Relaxed structures from a DFT study of these cases:
- the added Rh atom (originally bonded to 3 Rh) carrying 1 hfac on Rh(111) with an adatom
- the reaction Rh(hfac)* + Hhfac(g) → Rh(hfac)2* + 0.5 H2(g) at the added Rh atom (originally bonded to 3 Rh) on Rh(111) with an adatom
- the added Rh atom (originally bonded to 3 Rh) carrying 2 hfac on Rh(111) with an adatom
- the reaction Rh(hfac)2* → Rh(hfac)2(g) at the added Rh atom (originally bonded to 3 Rh) on Rh(111) with an adatom
- the reaction Rh* + 2 Hhfac(g) → Rh(hfac)2(g) + H2(g) at the added Rh atom (originally bonded to 3 Rh) on Rh(111) with an adatom
- the etch reaction Rh(s) + 2 Hhfac(g) → Rh(hfac)2(g) + H2(g) of bulk Rh (Fm-3m)

They can include metastable forms and reference structures, such as a clean host or a free molecule. Learned potentials proposed many of the starting structures, and made any amorphous part.

A slab (C10F12H2O4Rh76, net moment 3.2 μB), relaxed in r2SCAN+rVV10 with the first 25 atoms held:
104
Lattice="13.3927 0 0 6.6964 11.5985 0 0 0 25" pbc="T T F"
Rh 1.339 0.773 6
Rh 4.018 0.773 6
Rh 6.696 0.773 6
Rh 9.375 0.773 6
Rh 12.053 0.773 6
Rh 2.678 3.093 6
Rh 5.357 3.093 6
Rh 8.036 3.093 6
Rh 10.714 3.093 6
Rh 13.393 3.093 6
Rh 4.018 5.413 6
Rh 6.696 5.413 6
Rh 9.375 5.413 6
Rh 12.053 5.413 6
Rh 14.732 5.413 6
Rh 5.357 7.732 6
Rh 8.036 7.732 6
Rh 10.714 7.732 6
Rh 13.393 7.732 6
Rh 16.071 7.732 6
Rh 6.696 10.052 6
Rh 9.375 10.052 6
Rh 12.053 10.052 6
Rh 14.732 10.052 6
Rh 17.411 10.052 6
Rh 2.661 1.53 8.122
Rh 5.356 1.54 8.114
Rh 12.059 3.843 8.122
Rh 4.016 3.863 8.116
Rh 6.71 3.867 8.132
Rh 14.723 3.862 8.123
Rh 5.363 6.193 8.142
Rh 8.023 6.166 8.114
Rh 10.722 6.189 8.106
Rh 16.069 6.186 8.125
Rh 9.37 8.522 8.142
Rh 12.031 8.516 8.14
Rh 14.73 8.509 8.121
Rh 17.419 8.513 8.125
Rh 8.022 10.803 8.147
Rh 10.702 10.791 8.144
Rh 13.397 10.829 8.13
Rh 16.082 10.84 8.13
Rh 18.752 10.835 8.144
Rh 13.361 1.543 8.168
Rh 8.067 1.561 8.158
Rh 10.711 1.561 8.173
Rh 9.39 3.85 8.15
Rh 13.372 6.199 8.163
Rh 6.716 8.514 8.158
Rh 9.362 6.915 10.146
Rh 5.349 0.001 10.25
Rh 3.997 2.309 10.244
Rh 6.64 2.306 10.243
Rh 5.329 4.626 10.249
Rh 10.796 4.673 10.222
Rh 2.672 0.018 10.254
Rh 1.347 2.313 10.261
Rh 2.685 4.637 10.25
Rh 8.003 4.607 10.297
Rh 13.446 4.636 10.257
Rh 6.687 6.93 10.278
Rh 4.015 6.954 10.255
Rh 12.065 6.993 10.309
Rh 14.754 6.968 10.251
Rh 13.433 9.295 10.25
Rh 16.083 9.271 10.251
Rh 18.743 9.272 10.272
Rh 6.696 11.586 10.288
Rh 14.724 11.587 10.26
Rh 17.415 11.571 10.279
Rh 12.028 2.353 10.416
Rh 8.036 9.207 10.409
Rh 10.722 9.292 10.447
Rh 9.327 2.294 10.477
O 11.421 4.502 12.237
C 11.44 3.126 12.349
O 8.493 4.345 12.405
Rh 9.874 5.865 12.443
O 11.342 7.274 12.419
C 8.455 8.523 12.438
C 11.059 8.598 12.448
C 10.148 2.446 12.479
C 8.842 3.036 12.464
C 9.757 9.197 12.452
O 8.346 7.182 12.574
F 6.534 2.522 12.827
F 13.375 9.052 12.835
H 9.725 10.212 12.835
H 10.204 1.459 12.927
F 6.186 8.735 13.148
F 13.669 3.257 13.176
F 7.411 10.527 13.249
F 11.978 10.669 13.224
F 7.967 0.947 13.253
C 7.792 2.279 13.272
C 12.118 9.333 13.262
C 12.459 2.723 13.408
C 7.433 9.184 13.369
F 12.601 1.39 13.486
F 7.828 2.673 14.549
F 12.058 8.956 14.543
F 12.07 3.154 14.625
F 7.727 8.914 14.652

A slab (C10F12H2O4Rh76, net moment 2.5 μB), relaxed in r2SCAN+rVV10 with the first 25 atoms held:
104
Lattice="13.3927 0 0 6.6964 11.5985 0 0 0 25" pbc="T T F"
Rh 1.339 0.773 6
Rh 4.018 0.773 6
Rh 6.696 0.773 6
Rh 9.375 0.773 6
Rh 12.053 0.773 6
Rh 2.678 3.093 6
Rh 5.357 3.093 6
Rh 8.036 3.093 6
Rh 10.714 3.093 6
Rh 13.393 3.093 6
Rh 4.018 5.413 6
Rh 6.696 5.413 6
Rh 9.375 5.413 6
Rh 12.053 5.413 6
Rh 14.732 5.413 6
Rh 5.357 7.732 6
Rh 8.036 7.732 6
Rh 10.714 7.732 6
Rh 13.393 7.732 6
Rh 16.071 7.732 6
Rh 6.696 10.052 6
Rh 9.375 10.052 6
Rh 12.053 10.052 6
Rh 14.732 10.052 6
Rh 17.411 10.052 6
Rh 2.663 1.531 8.122
Rh 5.357 1.542 8.115
Rh 12.054 3.848 8.115
Rh 4.015 3.861 8.115
Rh 6.712 3.868 8.136
Rh 14.72 3.862 8.124
Rh 5.359 6.192 8.139
Rh 8.021 6.169 8.117
Rh 10.692 6.204 8.149
Rh 16.065 6.185 8.119
Rh 6.711 8.517 8.149
Rh 9.367 8.524 8.139
Rh 12.027 8.516 8.137
Rh 14.726 8.509 8.118
Rh 17.417 8.514 8.123
Rh 8.022 10.809 8.142
Rh 10.703 10.791 8.149
Rh 13.394 10.831 8.128
Rh 16.079 10.839 8.128
Rh 18.751 10.835 8.141
Rh 13.363 1.544 8.16
Rh 8.068 1.563 8.158
Rh 10.71 1.561 8.168
Rh 9.39 3.852 8.153
Rh 13.358 6.199 8.157
Rh 3.998 2.312 10.245
Rh 6.643 2.306 10.247
Rh 2.681 4.638 10.247
Rh 5.327 4.626 10.249
Rh 10.807 4.656 10.223
Rh 9.313 6.931 10.21
Rh 14.746 6.965 10.244
Rh 17.396 6.954 10.249
Rh 13.434 9.295 10.248
Rh 16.078 9.271 10.248
Rh 2.67 0.021 10.257
Rh 5.351 0.007 10.252
Rh 1.347 2.315 10.26
Rh 8.009 4.597 10.306
Rh 13.439 4.633 10.254
Rh 6.652 6.929 10.264
Rh 12.062 6.995 10.308
Rh 18.734 9.276 10.268
Rh 6.693 11.589 10.285
Rh 14.723 11.587 10.257
Rh 17.41 11.567 10.274
Rh 12.035 2.334 10.401
Rh 8.029 9.252 10.387
Rh 9.334 2.289 10.476
Rh 10.733 9.304 10.459
O 8.482 7.175 12.232
C 11.497 3.059 12.347
O 11.517 4.436 12.255
C 8.528 8.553 12.33
O 8.581 4.334 12.416
O 11.435 7.262 12.421
C 10.191 2.404 12.472
C 8.895 3.016 12.466
Rh 10 5.804 12.466
C 11.134 8.581 12.462
C 9.841 9.197 12.451
F 6.58 2.545 12.836
F 13.451 9.048 12.83
H 10.23 1.411 12.908
H 9.806 10.192 12.882
F 13.735 3.112 13.164
F 6.293 8.543 13.153
F 12.048 10.653 13.247
F 7.985 0.945 13.257
C 7.834 2.279 13.277
C 12.196 9.318 13.271
C 12.51 2.611 13.395
C 7.527 9.021 13.381
F 7.447 10.362 13.435
F 12.615 1.273 13.453
F 12.15 8.928 14.549
F 7.881 2.672 14.554
F 12.14 3.035 14.62
F 7.892 8.594 14.606

A slab (C10F12H2O4Rh76, net moment 3.1 μB), relaxed in r2SCAN+rVV10 with the first 25 atoms held:
104
Lattice="13.3927 0 0 6.6964 11.5985 0 0 0 25" pbc="T T F"
Rh 1.339 0.773 6
Rh 4.018 0.773 6
Rh 6.696 0.773 6
Rh 9.375 0.773 6
Rh 12.053 0.773 6
Rh 2.678 3.093 6
Rh 5.357 3.093 6
Rh 8.036 3.093 6
Rh 10.714 3.093 6
Rh 13.393 3.093 6
Rh 4.018 5.413 6
Rh 6.696 5.413 6
Rh 9.375 5.413 6
Rh 12.053 5.413 6
Rh 14.732 5.413 6
Rh 5.357 7.732 6
Rh 8.036 7.732 6
Rh 10.714 7.732 6
Rh 13.393 7.732 6
Rh 16.071 7.732 6
Rh 6.696 10.052 6
Rh 9.375 10.052 6
Rh 12.053 10.052 6
Rh 14.732 10.052 6
Rh 17.411 10.052 6
Rh 2.66 1.534 8.127
Rh 5.356 1.545 8.119
Rh 9.376 3.847 8.128
Rh 4.011 3.86 8.118
Rh 6.708 3.869 8.141
Rh 12.049 3.851 8.122
Rh 14.711 3.864 8.131
Rh 5.356 6.19 8.134
Rh 8.023 6.172 8.114
Rh 10.695 6.222 8.128
Rh 16.063 6.184 8.12
Rh 9.37 8.529 8.14
Rh 12.034 8.52 8.136
Rh 14.729 8.512 8.117
Rh 17.42 8.514 8.123
Rh 13.394 10.833 8.129
Rh 16.081 10.838 8.126
Rh 18.754 10.835 8.141
Rh 13.36 1.549 8.166
Rh 8.068 1.563 8.164
Rh 10.712 1.561 8.165
Rh 13.361 6.196 8.156
Rh 6.716 8.518 8.15
Rh 8.024 10.807 8.153
Rh 10.706 10.795 8.153
Rh 3.996 2.316 10.25
Rh 5.325 4.629 10.25
Rh 10.746 4.673 10.164
Rh 9.321 6.917 10.218
Rh 14.748 6.964 10.243
Rh 17.396 6.952 10.247
Rh 13.439 9.296 10.247
Rh 16.085 9.273 10.247
Rh 2.671 0.018 10.262
Rh 5.353 0.012 10.254
Rh 1.341 2.322 10.266
Rh 6.645 2.308 10.253
Rh 8.016 4.591 10.307
Rh 13.398 4.644 10.273
Rh 16.064 4.643 10.252
Rh 6.648 6.928 10.254
Rh 12.071 6.991 10.298
Rh 18.744 9.278 10.267
Rh 6.695 11.591 10.29
Rh 14.729 11.589 10.257
Rh 17.416 11.57 10.27
Rh 12.033 2.366 10.407
Rh 8.045 9.235 10.409
Rh 9.348 2.297 10.463
Rh 10.747 9.304 10.465
O 8.611 7.111 12.219
C 8.605 8.491 12.336
C 11.59 3.081 12.438
O 8.694 4.325 12.418
O 11.545 7.256 12.405
C 10.292 2.405 12.466
C 8.988 3.003 12.454
O 11.681 4.425 12.55
Rh 10.151 5.746 12.45
C 11.207 8.567 12.459
C 9.904 9.161 12.463
F 6.673 2.545 12.842
F 13.517 9.078 12.812
H 10.326 1.392 12.852
H 9.852 10.15 12.909
F 13.861 2.908 13.147
F 8.074 0.933 13.24
F 6.38 8.383 13.174
F 12.658 1.102 13.272
C 7.931 2.269 13.271
C 12.26 9.321 13.265
F 12.087 10.652 13.252
C 12.621 2.445 13.376
C 7.598 8.9 13.404
F 7.474 10.235 13.487
F 12.231 8.921 14.541
F 7.989 2.652 14.55
F 7.988 8.459 14.616
F 12.324 2.73 14.656

A molecule (C10F12H2O4Rh, net moment 1 μB), relaxed in r2SCAN+rVV10:
29
C10F12H2O4Rh
Rh 0 0.001 0
O 0.281 0.546 1.866
C -0.637 0.972 2.632
C -0.114 1.323 4.028
F 0.439 0.248 4.597
F 0.82 2.277 3.944
F -1.087 1.766 4.835
C -1.987 1.141 2.341
C -2.525 0.841 1.094
C -4.022 1.05 0.846
F -4.6 -0.11 0.515
F -4.207 1.91 -0.161
F -4.65 1.533 1.925
O -1.924 0.394 0.07
H -2.64 1.518 3.111
O -0.28 -0.545 -1.867
C 0.637 -0.972 -2.632
C 0.115 -1.321 -4.029
F -0.834 -2.26 -3.946
F -0.42 -0.238 -4.604
F 1.084 -1.78 -4.831
C 1.987 -1.142 -2.341
C 2.525 -0.842 -1.093
C 4.021 -1.052 -0.845
F 4.651 -1.531 -1.926
F 4.6 0.105 -0.507
F 4.205 -1.918 0.158
O 1.924 -0.393 -0.07
H 2.64 -1.52 -3.11
